Relaxed surfaces of AlFeCo2 (P4/mmm)

Miller indices refer to the conventional cell with roughly a = 2.8 Å, c = 5.7 Å. A slab's termination, or an adsorbate's site, needn't be the most stable one. Unless it was free, the lattice is the bulk crystal's, which may come from another functional.

A (110) slab (4 Al, 8 Co and 4 Fe atoms, net moment 20.4 μB), relaxed in RPBE:
16
Lattice="4.0883 0 0 0 5.7211 0 0 0 20.2724" pbc="T T F"
Al 2.044 0 6.958
Fe 2.044 2.861 7.085
Co 0 1.443 7.164
Co 0 4.278 7.164
Al 0 0 9.14
Co 2.044 1.478 9.106
Fe 0 2.861 9.099
Co 2.044 4.243 9.106
Al 2.044 0 11.133
Co 0 1.478 11.167
Fe 2.044 2.861 11.173
Co 0 4.243 11.167
Co 2.044 1.443 13.109
Co 2.044 4.278 13.109
Fe 0 2.861 13.188
Al 0 0 13.315

A (110) slab with H added as an adsorbate (8 Al, 16 Co, 8 Fe and 1 H atoms, net moment 40.6 μB), relaxed in RPBE with the first 16 atoms held:
33
Lattice="4.0883 5.7211 0 -4.0883 5.7211 0 0 0 20.2724" pbc="T T F"
Al -2.044 5.721 5.708
Al 2.044 5.721 5.708
Fe -2.044 2.861 5.835
Fe 2.044 2.861 5.835
Co 0 1.443 5.914
Co 0 4.278 5.914
Co 0 7.164 5.914
Co 0 9.999 5.914
Fe 0 2.861 7.849
Fe 0 8.582 7.849
Al 0 0 7.89
Co -2.044 4.243 7.856
Co 2.044 4.243 7.856
Al 0 5.721 7.89
Co -2.044 7.199 7.856
Co 2.044 7.199 7.856
Co 0.001 1.482 9.919
Fe -2.044 2.861 9.922
Fe 2.044 2.861 9.902
Co 0.001 4.239 9.919
Al -2.044 5.725 9.881
Al 2.044 5.717 9.881
Co -0.001 7.203 9.919
Co -0.001 9.96 9.919
Co -2.044 4.283 11.845
Co 2.044 7.159 11.845
Co 2.044 4.275 11.876
Co -2.044 7.167 11.876
Fe -0.007 2.861 11.969
Fe 0.007 8.582 11.969
Al 0 0 12.071
Al 0 5.721 12.071
H -2.044 8.58 12.841

A (110) slab with H added as an adsorbate (8 Al, 16 Co, 8 Fe and 1 H atoms, net moment 40.6 μB), relaxed in RPBE with the first 16 atoms held:
33
Lattice="4.0883 5.7211 0 -4.0883 5.7211 0 0 0 20.2724" pbc="T T F"
Al -2.044 5.721 5.708
Al 2.044 5.721 5.708
Fe -2.044 2.861 5.835
Fe 2.044 2.861 5.835
Co 0 1.443 5.914
Co 0 4.278 5.914
Co 0 7.164 5.914
Co 0 9.999 5.914
Fe 0 2.861 7.849
Fe 0 8.582 7.849
Al 0 0 7.89
Co -2.044 4.243 7.856
Co 2.044 4.243 7.856
Al 0 5.721 7.89
Co -2.044 7.199 7.856
Co 2.044 7.199 7.856
Co 0 1.483 9.917
Fe -2.041 2.861 9.919
Co 0 4.238 9.917
Al -2.044 5.728 9.883
Al 2.044 5.715 9.883
Co 0 7.201 9.918
Fe -2.042 8.582 9.904
Co 0 9.962 9.918
Co -2.045 4.286 11.843
Co 2.044 7.156 11.843
Co 2.044 4.264 11.88
Co -2.044 7.178 11.88
Fe -0.012 2.861 11.967
Fe 0.023 8.582 11.953
Al -0.001 0.003 12.067
Al -0.001 5.718 12.067
H 1.695 2.861 12.833

A (110) slab with N added as an adsorbate (8 Al, 16 Co, 8 Fe and 1 N atoms, net moment 39.9 μB), relaxed in RPBE with the first 16 atoms held:
33
Lattice="4.0883 5.7211 0 -4.0883 5.7211 0 0 0 20.2724" pbc="T T F"
Al -2.044 5.721 5.708
Al 2.044 5.721 5.708
Fe -2.044 2.861 5.835
Fe 2.044 2.861 5.835
Co 0 1.443 5.914
Co 0 4.278 5.914
Co 0 7.164 5.914
Co 0 9.999 5.914
Fe 0 2.861 7.849
Fe 0 8.582 7.849
Al 0 0 7.89
Co -2.044 4.243 7.856
Co 2.044 4.243 7.856
Al 0 5.721 7.89
Co -2.044 7.199 7.856
Co 2.044 7.199 7.856
Co 0.006 1.48 9.935
Fe -2.038 2.861 9.913
Fe 2.042 2.861 9.863
Co 0.006 4.241 9.935
Al -2.051 5.71 9.873
Al 2.038 5.733 9.873
Co -0.015 7.202 9.933
Co -0.015 9.961 9.933
Co -2.037 4.266 11.857
Co 2.033 4.27 11.913
Co -2.055 7.173 11.913
Co 2.051 7.176 11.857
Fe -0.035 2.861 12.014
Al -0.005 5.751 12.043
Fe 0.055 8.582 11.988
Al -0.005 11.412 12.043
N 1.567 2.861 12.906

A (110) slab with N added as an adsorbate (8 Al, 16 Co, 8 Fe and 1 N atoms, net moment 39.6 μB), relaxed in RPBE with the first 16 atoms held:
33
Lattice="4.0883 5.7211 0 -4.0883 5.7211 0 0 0 20.2724" pbc="T T F"
Al -2.044 5.721 5.708
Al 2.044 5.721 5.708
Fe -2.044 2.861 5.835
Fe 2.044 2.861 5.835
Co 0 1.443 5.914
Co 0 4.278 5.914
Co 0 7.164 5.914
Co 0 9.999 5.914
Fe 0 2.861 7.849
Fe 0 8.582 7.849
Al 0 0 7.89
Co -2.044 4.243 7.856
Co 2.044 4.243 7.856
Al 0 5.721 7.89
Co -2.044 7.199 7.856
Co 2.044 7.199 7.856
Co 0.021 1.478 9.932
Fe -2.044 2.861 9.914
Fe 2.044 2.86 9.912
Co 0.021 4.243 9.932
Al -2.044 5.682 9.854
Al 2.044 5.76 9.854
Co -0.021 7.199 9.932
Co -0.021 9.964 9.932
Co -2.044 4.21 11.856
Co 2.044 4.524 11.894
Co -2.044 6.917 11.894
Co 2.044 7.232 11.856
Fe 0.047 2.861 11.996
Fe -0.047 8.582 11.996
Al 0 0 12.07
Al 0 5.721 12.07
N 2.044 2.86 12.43

A (110) slab (8 Al, 16 Co and 8 Fe atoms, net moment 40.6 μB), relaxed in RPBE with the first 16 atoms held:
32
Lattice="4.0883 5.7211 0 -4.0883 5.7211 0 0 0 20.2724" pbc="T T F"
Al -2.044 5.721 5.708
Al 2.044 5.721 5.708
Fe -2.044 2.861 5.835
Fe 2.044 2.861 5.835
Co 0 1.443 5.914
Co 0 4.278 5.914
Co 0 7.164 5.914
Co 0 9.999 5.914
Fe 0 2.861 7.849
Fe 0 8.582 7.849
Al 0 0 7.89
Co -2.044 4.243 7.856
Co 2.044 4.243 7.856
Al 0 5.721 7.89
Co -2.044 7.199 7.856
Co 2.044 7.199 7.856
Co 0 1.478 9.916
Fe -2.044 2.861 9.922
Fe 2.044 2.86 9.922
Co 0 4.243 9.916
Al -2.044 5.721 9.883
Al 2.044 5.721 9.883
Co 0 7.199 9.916
Co 0 9.965 9.916
Fe 0 2.861 11.936
Co -2.044 4.276 11.857
Co 2.044 4.276 11.858
Co -2.044 7.165 11.859
Co 2.044 7.166 11.857
Fe 0 8.582 11.936
Al 0 0 12.065
Al 0 5.721 12.065
